Relaxed surfaces of Cr5B3 (I4/mcm)

Miller indices refer to the conventional cell with roughly a = 5.4 Å, c = 9.9 Å. A slab's termination, or an adsorbate's site, needn't be the most stable one. Unless it was free, the lattice is the bulk crystal's, which may come from another functional.

A (213) slab with H added as an adsorbate (48 B, 80 Cr and 1 H atoms), relaxed in r2SCAN with the first 65 atoms held:
129
Lattice="6.2409 0 0 -1.551 23.736 0 0 0 22.0744" pbc="T T F"
Cr -1.325 23.699 6.049
B 0.594 5.729 6.548
B 4.26 7.794 6.605
B 1.159 8.789 6.594
B 2.915 17.581 6.553
B 0.35 19.651 6.609
B 3.511 20.603 6.595
Cr 2.339 4.551 6.67
Cr 4.66 16.403 6.679
Cr 3.896 0.348 6.766
Cr -0.063 12.229 6.809
B 3.456 22.302 6.752
Cr 1.521 1.706 6.912
B 5.561 1.68 6.925
Cr 0.095 3.714 6.889
B 1.131 10.467 6.902
Cr 2.42 15.564 6.903
Cr -0.827 21.426 6.926
Cr 4.641 5.706 7.018
Cr 3.07 9.546 6.968
Cr 3.856 13.574 6.951
Cr 0.727 17.562 7.026
Cr 2.277 7.025 7.086
Cr 5.447 9.546 7.129
B 1.662 13.556 7.063
Cr 4.616 18.858 7.094
Cr 1.55 21.405 7.108
B 0.398 23.27 7.327
Cr 3.894 3.002 7.351
B 4.309 11.398 7.373
Cr -0.027 14.867 7.385
Cr -0.06 7.413 7.643
Cr 2.271 19.272 7.643
Cr 2.313 11.819 8.155
Cr 4.664 23.699 8.272
B 1.946 3.326 8.369
B 4.262 15.19 8.39
B 4.531 1.303 8.469
B 5.074 4.313 8.542
B 0.633 13.168 8.495
B 1.158 16.18 8.555
Cr 0.773 5.212 8.686
Cr 3.873 7.831 8.683
Cr 1.516 9.147 8.704
Cr 3.097 17.071 8.699
Cr -0.017 19.693 8.693
Cr 3.86 21.013 8.708
Cr 2.363 22.969 8.737
Cr 0.006 11.11 8.751
Cr 2.369 1.183 8.909
Cr 4.687 13.065 8.904
Cr -0.031 2.508 8.972
Cr 3.114 5.147 8.992
B 5.066 6.06 9.033
Cr 2.291 14.396 9.02
Cr -0.795 17.006 9
B 1.155 17.927 9.045
B 5.614 9.021 9.098
B 1.72 20.884 9.091
B 1.933 7.003 9.35
Cr 3.924 10.36 9.329
B 4.271 18.883 9.316
Cr 0.027 22.23 9.317
Cr 3.894 2.928 9.766
Cr 0.002 14.799 9.808
Cr -0.028 7.366 10.245
B 1.962 10.725 10.225
Cr 2.318 19.232 10.257
B 4.315 22.582 10.257
B 4.523 8.706 10.477
B 5.074 11.669 10.541
B 0.625 20.579 10.482
B 1.191 23.536 10.529
Cr 4.691 0.721 10.574
Cr 1.605 3.331 10.555
Cr 0.789 12.585 10.588
Cr 3.925 15.218 10.606
Cr 5.45 4.661 10.67
Cr 1.521 16.543 10.664
Cr 3.889 6.616 10.823
Cr -0.028 18.497 10.832
Cr 0.799 0.656 10.875
Cr 2.38 8.579 10.871
Cr 0.022 9.896 10.89
Cr 3.124 12.519 10.885
Cr 4.724 20.456 10.868
Cr 2.363 21.769 10.882
B 2.739 1.546 11.02
B 5.064 13.414 11.03
B 3.263 4.558 11.079
B -0.636 16.425 11.104
B 5.875 2.537 11.185
B 1.952 14.422 11.221
Cr 3.921 17.767 11.303
Cr 1.584 5.908 11.418
Cr 3.955 10.314 11.93
Cr 0.072 22.19 11.927
Cr 3.923 2.86 12.189
B -0.413 6.329 12.201
Cr -0.001 14.722 12.22
B 1.94 18.187 12.218
Cr 4.691 8.181 12.446
Cr 3.17 0.163 12.548
B 2.235 4.17 12.512
Cr 1.619 10.698 12.488
Cr 0.791 20.056 12.457
Cr 3.97 22.605 12.479
Cr 0.041 4.153 12.623
Cr 0.826 8.18 12.608
Cr -0.744 12.018 12.556
B 4.592 16.047 12.649
Cr 3.173 20.028 12.646
Cr 1.476 2.162 12.671
B 2.765 7.259 12.673
Cr 3.794 14.015 12.678
Cr 2.405 16.018 12.737
Cr 3.959 5.498 12.765
Cr -0.011 17.385 12.802
B -1.118 19.16 12.834
Cr 5.478 1.323 12.897
Cr 1.541 13.161 12.902
B 0.981 0.145 13.021
B 2.737 8.937 12.981
B -0.366 9.932 12.97
B 3.302 11.998 13.023
B -1.166 20.859 12.979
B 1.994 21.803 12.963
Cr 3.632 17.733 13.559
H 2.534 16.638 14.372

A (213) slab (48 B and 80 Cr atoms), relaxed in HSE06+D4 with the first 65 atoms held:
128
Lattice="6.2409 0 0 -1.551 23.736 0 0 0 22.0744" pbc="T T F"
Cr -1.325 23.699 6.049
B 0.594 5.729 6.548
B 4.26 7.794 6.605
B 1.159 8.789 6.594
B 2.915 17.581 6.553
B 0.35 19.651 6.609
B 3.511 20.603 6.595
Cr 2.339 4.551 6.67
Cr 4.66 16.403 6.679
Cr 3.896 0.348 6.766
Cr -0.063 12.229 6.809
B 3.456 22.302 6.752
Cr 1.521 1.706 6.912
B 5.561 1.68 6.925
Cr 0.095 3.714 6.889
B 1.131 10.467 6.902
Cr 2.42 15.564 6.903
Cr -0.827 21.426 6.926
Cr 4.641 5.706 7.018
Cr 3.07 9.546 6.968
Cr 3.856 13.574 6.951
Cr 0.727 17.562 7.026
Cr 2.277 7.025 7.086
Cr 5.447 9.546 7.129
B 1.662 13.556 7.063
Cr 4.616 18.858 7.094
Cr 1.55 21.405 7.108
B 0.398 23.27 7.327
Cr 3.894 3.002 7.351
B 4.309 11.398 7.373
Cr -0.027 14.867 7.385
Cr -0.06 7.413 7.643
Cr 2.271 19.272 7.643
Cr 2.313 11.819 8.155
Cr 4.664 23.699 8.272
B 1.946 3.326 8.369
B 4.262 15.19 8.39
B 4.531 1.303 8.469
B 5.074 4.313 8.542
B 0.633 13.168 8.495
B 1.158 16.18 8.555
Cr 0.773 5.212 8.686
Cr 3.873 7.831 8.683
Cr 1.516 9.147 8.704
Cr 3.097 17.071 8.699
Cr -0.017 19.693 8.693
Cr 3.86 21.013 8.708
Cr 2.363 22.969 8.737
Cr 0.006 11.11 8.751
Cr 2.369 1.183 8.909
Cr 4.687 13.065 8.904
Cr -0.031 2.508 8.972
Cr 3.114 5.147 8.992
B 5.066 6.06 9.033
Cr 2.291 14.396 9.02
Cr -0.795 17.006 9
B 1.155 17.927 9.045
B 5.614 9.021 9.098
B 1.72 20.884 9.091
B 1.933 7.003 9.35
Cr 3.924 10.36 9.329
B 4.271 18.883 9.316
Cr 0.027 22.23 9.317
Cr 3.894 2.928 9.766
Cr 0.002 14.799 9.808
Cr -0.034 7.362 10.209
B 1.966 10.725 10.176
Cr 2.309 19.226 10.22
B 4.315 22.576 10.217
B 4.518 8.704 10.444
Cr 1.619 3.311 10.527
B 5.07 11.659 10.502
B 0.62 20.578 10.451
B 1.186 23.524 10.487
Cr 4.691 0.704 10.551
Cr 0.789 12.568 10.564
Cr 3.933 15.204 10.565
Cr 5.462 4.662 10.663
Cr 1.542 16.55 10.655
Cr 0.794 0.659 10.803
Cr 3.869 6.62 10.788
Cr 2.362 8.582 10.83
Cr 3.114 12.512 10.829
Cr -0.038 18.494 10.804
Cr 4.712 20.458 10.816
Cr 2.365 21.769 10.846
Cr 0.029 9.9 10.857
B 2.746 1.535 11
B 3.261 4.565 11.047
B 5.066 13.399 11.011
B 5.87 2.536 11.122
B -0.649 16.428 11.068
B 1.947 14.406 11.153
Cr 3.892 17.766 11.265
Cr 1.565 5.906 11.371
Cr 3.936 10.309 11.866
Cr 0.055 22.187 11.871
Cr 3.927 2.847 12.131
B 5.776 6.352 12.13
Cr 0 14.71 12.16
B 1.916 18.215 12.191
Cr 4.665 8.205 12.381
Cr 1.615 10.675 12.427
Cr 0.78 20.086 12.399
Cr 3.98 22.593 12.412
Cr 3.118 0.148 12.491
B 2.225 4.178 12.452
Cr 0.821 8.177 12.499
Cr 5.433 12 12.501
Cr 1.437 2.183 12.558
Cr 0.009 4.169 12.565
B 2.744 7.26 12.599
Cr 3.738 14.032 12.56
Cr 2.352 16.041 12.591
B 4.561 16.051 12.575
Cr 3.158 20.058 12.551
Cr 3.925 5.533 12.714
Cr -0.032 17.418 12.718
B -1.127 19.172 12.738
Cr 5.472 1.336 12.793
Cr 1.526 13.175 12.804
B 0.97 0.16 12.923
B 2.72 8.936 12.914
B -0.363 9.945 12.895
B 3.279 12.007 12.927
B -1.184 20.868 12.911
B 1.997 21.831 12.895
Cr 3.646 17.781 13.425

A (213) slab with H added as an adsorbate (48 B, 80 Cr and 1 H atoms), relaxed in HSE06+D4 with the first 65 atoms held:
129
Lattice="6.2409 0 0 -1.551 23.736 0 0 0 22.0744" pbc="T T F"
Cr -1.325 23.699 6.049
B 0.594 5.729 6.548
B 4.26 7.794 6.605
B 1.159 8.789 6.594
B 2.915 17.581 6.553
B 0.35 19.651 6.609
B 3.511 20.603 6.595
Cr 2.339 4.551 6.67
Cr 4.66 16.403 6.679
Cr 3.896 0.348 6.766
Cr -0.063 12.229 6.809
B 3.456 22.302 6.752
Cr 1.521 1.706 6.912
B 5.561 1.68 6.925
Cr 0.095 3.714 6.889
B 1.131 10.467 6.902
Cr 2.42 15.564 6.903
Cr -0.827 21.426 6.926
Cr 4.641 5.706 7.018
Cr 3.07 9.546 6.968
Cr 3.856 13.574 6.951
Cr 0.727 17.562 7.026
Cr 2.277 7.025 7.086
Cr 5.447 9.546 7.129
B 1.662 13.556 7.063
Cr 4.616 18.858 7.094
Cr 1.55 21.405 7.108
B 0.398 23.27 7.327
Cr 3.894 3.002 7.351
B 4.309 11.398 7.373
Cr -0.027 14.867 7.385
Cr -0.06 7.413 7.643
Cr 2.271 19.272 7.643
Cr 2.313 11.819 8.155
Cr 4.664 23.699 8.272
B 1.946 3.326 8.369
B 4.262 15.19 8.39
B 4.531 1.303 8.469
B 5.074 4.313 8.542
B 0.633 13.168 8.495
B 1.158 16.18 8.555
Cr 0.773 5.212 8.686
Cr 3.873 7.831 8.683
Cr 1.516 9.147 8.704
Cr 3.097 17.071 8.699
Cr -0.017 19.693 8.693
Cr 3.86 21.013 8.708
Cr 2.363 22.969 8.737
Cr 0.006 11.11 8.751
Cr 2.369 1.183 8.909
Cr 4.687 13.065 8.904
Cr -0.031 2.508 8.972
Cr 3.114 5.147 8.992
B 5.066 6.06 9.033
Cr 2.291 14.396 9.02
Cr -0.795 17.006 9
B 1.155 17.927 9.045
B 5.614 9.021 9.098
B 1.72 20.884 9.091
B 1.933 7.003 9.35
Cr 3.924 10.36 9.329
B 4.271 18.883 9.316
Cr 0.027 22.23 9.317
Cr 3.894 2.928 9.766
Cr 0.002 14.799 9.808
Cr -0.034 7.364 10.21
B 1.968 10.733 10.174
Cr 2.31 19.225 10.218
B 4.316 22.576 10.218
B 4.518 8.704 10.444
B 0.621 20.577 10.449
Cr 1.62 3.312 10.527
B 5.064 11.663 10.5
Cr 0.782 12.574 10.548
B 1.186 23.524 10.487
Cr 4.691 0.705 10.553
Cr 3.931 15.206 10.565
Cr 1.536 16.555 10.645
Cr 5.461 4.663 10.663
Cr 0.795 0.658 10.804
Cr 3.87 6.621 10.788
Cr 2.359 8.585 10.828
Cr 3.109 12.527 10.843
Cr -0.037 18.496 10.807
Cr 4.713 20.455 10.816
Cr 2.367 21.77 10.847
Cr 0.03 9.902 10.853
B 2.746 1.535 11.001
B 3.261 4.565 11.048
B 5.057 13.407 11.01
B 5.871 2.538 11.123
B 1.932 14.41 11.135
B -0.645 16.43 11.062
Cr 3.895 17.764 11.263
Cr 1.566 5.907 11.374
Cr 3.938 10.312 11.864
Cr 0.054 22.186 11.87
Cr 3.928 2.847 12.132
B 5.777 6.355 12.131
Cr -0.026 14.708 12.142
B 1.914 18.201 12.183
Cr 4.664 8.209 12.381
Cr 1.611 10.689 12.42
Cr 0.781 20.081 12.397
Cr 3.982 22.587 12.414
Cr 3.118 0.146 12.491
B 2.226 4.177 12.452
Cr 0.821 8.185 12.497
Cr 5.439 12.004 12.488
Cr 3.158 20.054 12.547
Cr 1.436 2.182 12.558
Cr 0.011 4.171 12.564
B 2.743 7.264 12.598
Cr 2.4 16.035 12.608
B 4.584 16.059 12.56
Cr 3.924 5.537 12.713
Cr 3.75 14.036 12.652
Cr -0.029 17.416 12.721
B -1.126 19.168 12.736
Cr 5.469 1.334 12.792
Cr 1.554 13.197 12.839
B 0.969 0.159 12.922
B 2.719 8.943 12.91
B -0.366 9.95 12.891
B 3.281 11.995 12.921
B -1.181 20.863 12.911
B 1.997 21.828 12.894
Cr 3.638 17.768 13.425
H 2.425 14.532 13.733
